Relaxed surfaces of PbP2O7 (P-1)

Miller indices refer to the conventional cell with roughly a = 5.2 Å, b = 6.8 Å, c = 8.5 Å, alpha = 68.1°, beta = 88.7°, gamma = 88.6°. A slab's termination, or an adsorbate's site, needn't be the most stable one. Unless it was free, the lattice is the bulk crystal's, which may come from another functional.

A (001) slab (28 O, 8 P and 4 Pb atoms), relaxed in r2SCAN+rVV10:
40
Lattice="5.009 0 0 0.0837 6.8678 0 0 0 30.4169" pbc="T T F"
O 2.055 2.385 8.06
O 1.328 4.742 8.756
O 4.705 3.007 8.95
O 0.081 0.114 9.005
P 1.219 3.176 9.076
Pb 3.431 1.491 9.606
P 1.086 6.009 9.712
O 2.523 6.53 9.854
O 1.824 2.832 10.44
O 0.529 5.485 11.031
O 4.24 1.534 11.591
O 2.1 0.586 12.515
P 3.536 0.991 12.83
O 2.867 4.384 12.859
Pb 1.175 5.663 13.085
O 4.393 6.756 13.529
O 0.167 3.909 13.738
O 3.444 2.15 13.908
P 3.677 3.722 13.976
O 1.749 6.29 15.068
O 3.182 4.082 15.349
P 1.254 6.65 16.441
O 1.403 1.354 16.509
O 4.764 6.463 16.679
O 0.538 3.616 16.888
Pb 3.756 4.709 17.332
P 1.311 2.513 17.587
O 2.064 5.987 17.558
O 2.747 2.918 17.902
O 0.607 1.97 18.826
O 4.402 4.887 19.386
O 3.024 0.672 19.977
O 2.408 3.842 20.563
P 3.845 4.362 20.705
Pb 1.417 2.013 20.811
P 3.628 0.328 21.341
O 4.767 3.39 21.412
O 0.142 0.497 21.467
O 3.603 5.63 21.661
O 2.792 1.119 22.357

A (103) slab (70 O, 20 P and 10 Pb atoms), relaxed in r2SCAN+rVV10 with the first 40 atoms held:
100
Lattice="6.8683 0 0 3.2735 17.0104 0 0 0 26.1026" pbc="T T F"
O 6.767 0.766 11.122
P 2.432 9.876 11.243
O 2.17 1.669 11.26
P 3.753 1.627 11.402
O 6.39 3.812 11.453
O 6.013 9.18 11.467
O 4.037 14.903 11.652
O 6.375 6.344 11.829
O 5.021 12.573 11.761
Pb 9.042 15.99 11.767
O 4.056 0.244 11.964
Pb 4.663 7.608 12.026
O 8.683 11.025 12.032
O 2.799 8.695 12.141
O 4.041 2.776 12.34
O 7.692 14.418 12.326
P 6.679 4.961 12.391
O 1.393 4.919 12.533
P 4.404 13.722 12.55
O 3.664 5.821 12.672
O 3.233 13.332 13.431
P 2.493 5.432 13.553
O 5.504 14.235 13.569
P 7.087 14.193 13.711
O 6.074 4.736 13.777
O 9.724 16.378 13.762
O 4.098 10.458 13.961
O 6.437 1.899 14.139
O 5.082 8.129 14.071
Pb 2.235 11.546 14.076
Pb 4.724 3.164 14.336
O 1.876 6.581 14.341
O 7.39 12.81 14.273
O 2.86 4.251 14.451
O 7.753 9.974 14.636
O 7.376 15.342 14.65
P 6.74 0.516 14.701
O 1.454 0.474 14.843
P 4.466 9.278 14.859
O 3.725 1.377 14.981
O 6.074 15.086 7.272
O 4.007 0.907 7.441
Pb 4.445 16.615 7.426
O 4.92 0.116 7.525
O 5.524 12.593 7.677
O 3.226 14.702 7.809
O 7.863 13.573 8.038
O 6.694 5.847 8.092
O 2.028 7.29 8.137
P 6.289 13.872 8.133
O 3.471 5.171 8.798
P 7.513 6.808 8.808
P 9.107 14.211 8.826
O 0.752 2.097 9.187
O 6.572 8.039 9.208
Pb 5.735 3.476 9.284
P 2.94 6.446 9.266
O 6.173 10.534 9.333
O 2.754 12.976 9.62
O 5.923 13.982 9.625
O 4.967 16.823 9.571
Pb 4.698 12.165 9.688
O 8.582 15.302 9.748
O 4.326 1.855 10.022
O 3.859 7.415 9.973
O 1.492 6.299 10.075
P 6.652 9.354 10.105
P 1.112 1.057 10.234
O 8.211 9.389 10.213
O 3.596 10.318 10.367
O 3.302 8.836 15.736
P 2.512 1.086 15.868
O 5.555 9.764 15.89
P 7.113 9.8 15.998
O 5.405 12.855 16.028
O 6.166 0.288 16.081
O 3.038 11.739 16.13
O 5.184 3.852 16.355
Pb 2.199 6.989 16.415
O 1.931 2.331 16.531
O 7.843 5.172 16.477
O 4.143 6.177 16.482
O 7.593 8.619 16.77
P 3.957 12.708 16.836
Pb 8.03 15.678 16.819
O 2.872 0.046 16.915
O 7.194 11.115 16.895
P 4.659 4.942 17.276
P 6.252 12.346 17.295
O 3.426 13.982 17.305
P 7.477 5.282 17.969
O 4.869 11.863 17.966
O 7.072 13.307 18.011
O 5.902 5.581 18.064
O 3.671 4.451 18.294
O 1.373 6.561 18.425
O 5.571 2.027 18.579
O 6.483 1.236 18.663
Pb 2.452 2.539 18.676
O 0.823 4.068 18.831

A (1-10) slab (42 O, 12 P and 6 Pb atoms), relaxed in r2SCAN+rVV10:
60
Lattice="8.5719 0 0 -2.7545 8.0942 0 0 0 26.3341" pbc="T T F"
O 1.591 0.974 7.692
O 5.759 3.896 7.764
O 3.718 2.136 8.489
O 4.265 5.826 8.6
O 5.958 0.015 8.691
O -1.922 6.136 8.663
P 2.445 1.31 8.823
P 5.617 4.999 8.827
O 0.138 4.122 9.02
Pb 5.702 2.168 9.21
O 2.054 5.99 9.545
P 3.344 6.814 9.469
Pb -0.045 6.176 9.595
O 2.926 0.149 9.755
O 7.772 1.934 9.777
O 1.684 2.275 9.91
P 0.287 2.981 10.041
O 5.603 4.261 10.166
O 4.003 6.969 10.846
O 5.274 1.367 11.15
O 0.303 3.593 11.438
O -1.01 6.066 11.471
O 1.225 6.757 12.283
P 5.353 1.838 12.582
O 3.288 4.621 12.57
P -0.173 6.358 12.718
O 0.044 1.108 12.84
O 3.844 2.231 12.94
O 6.221 3.061 12.853
Pb 3.317 6.736 12.869
O -0.812 7.644 13.394
O 5.743 0.672 13.495
Pb -0.285 3.138 13.465
O 5.384 6.814 13.481
P 3.206 3.517 13.616
O -0.256 5.254 13.765
P -2.32 8.036 13.752
O 1.808 3.117 14.051
O 4.043 3.809 14.863
O 2.73 6.282 14.896
O 0.513 0.414 15.184
O -0.97 2.906 15.488
O 6.001 5.613 16.168
P 2.746 6.894 16.293
O 1.349 7.6 16.424
O 2.861 1.632 16.579
O 3.832 7.941 16.557
Pb 3.077 3.699 16.739
O 0.978 3.885 16.789
P -0.312 3.061 16.865
Pb 5.902 7.706 17.124
O 2.894 5.752 17.314
P 3.342 0.47 17.511
P 5.987 4.876 17.507
O -0.171 1.765 17.643
O 4.954 3.739 17.671
O -1.232 4.048 17.734
O -0.685 7.739 17.845
O 4.196 0.807 18.643
O 5.845 5.979 18.57

A (001) slab (42 O, 12 P and 6 Pb atoms), relaxed in r2SCAN+rVV10 with the first 22 atoms held:
60
Lattice="5.009 0 0 0.0837 6.8678 0 0 0 38.2607" pbc="T T F"
O 1.815 6.368 15.054
O 3.116 4.004 15.363
P 1.232 6.664 16.416
O 1.271 1.378 16.523
O 4.751 6.379 16.555
O 0.561 3.657 17.062
Pb 3.7 4.679 17.313
O 2.064 6.049 17.542
P 1.299 2.477 17.664
O 2.765 2.827 17.916
O 0.636 1.869 18.893
O 4.186 5.093 19.367
O 2.056 4.134 20.344
P 3.522 4.484 20.597
O 2.758 0.912 20.719
Pb 1.122 2.282 20.948
O 4.26 3.304 21.199
O 0.07 0.582 21.706
O 3.55 5.583 21.738
P 3.589 0.297 21.844
O 1.706 2.958 22.897
O 3.006 0.593 23.207
O 2.094 2.365 8.054
O 1.366 4.719 8.76
O 4.744 2.985 8.942
O 0.127 0.091 9.017
P 1.258 3.153 9.073
Pb 3.47 1.467 9.595
P 1.132 5.985 9.721
O 2.572 6.503 9.851
O 1.862 2.805 10.435
O 0.583 5.46 11.043
O 4.277 1.526 11.579
O 2.127 0.587 12.494
P 3.566 0.979 12.812
O 2.875 4.356 12.873
Pb 1.206 5.668 13.105
O 4.404 6.726 13.501
O 0.17 3.944 13.829
O 3.501 2.127 13.9
P 3.681 3.701 13.996
P 1.141 3.26 24.264
O 4.651 3.017 24.432
O 1.321 4.835 24.361
O 0.417 0.235 24.759
Pb 3.615 1.294 25.155
O 1.947 2.605 25.388
P 1.255 5.982 25.449
O 2.694 6.374 25.767
O 0.544 5.436 26.682
O 4.239 1.501 27.217
O 2.96 4.157 27.826
O 2.25 0.458 28.41
P 3.689 0.976 28.54
Pb 1.352 5.494 28.666
O 4.611 0.002 29.244
P 3.564 3.809 29.188
O 0.077 3.977 29.319
O 3.455 2.242 29.5
O 2.728 4.596 30.207
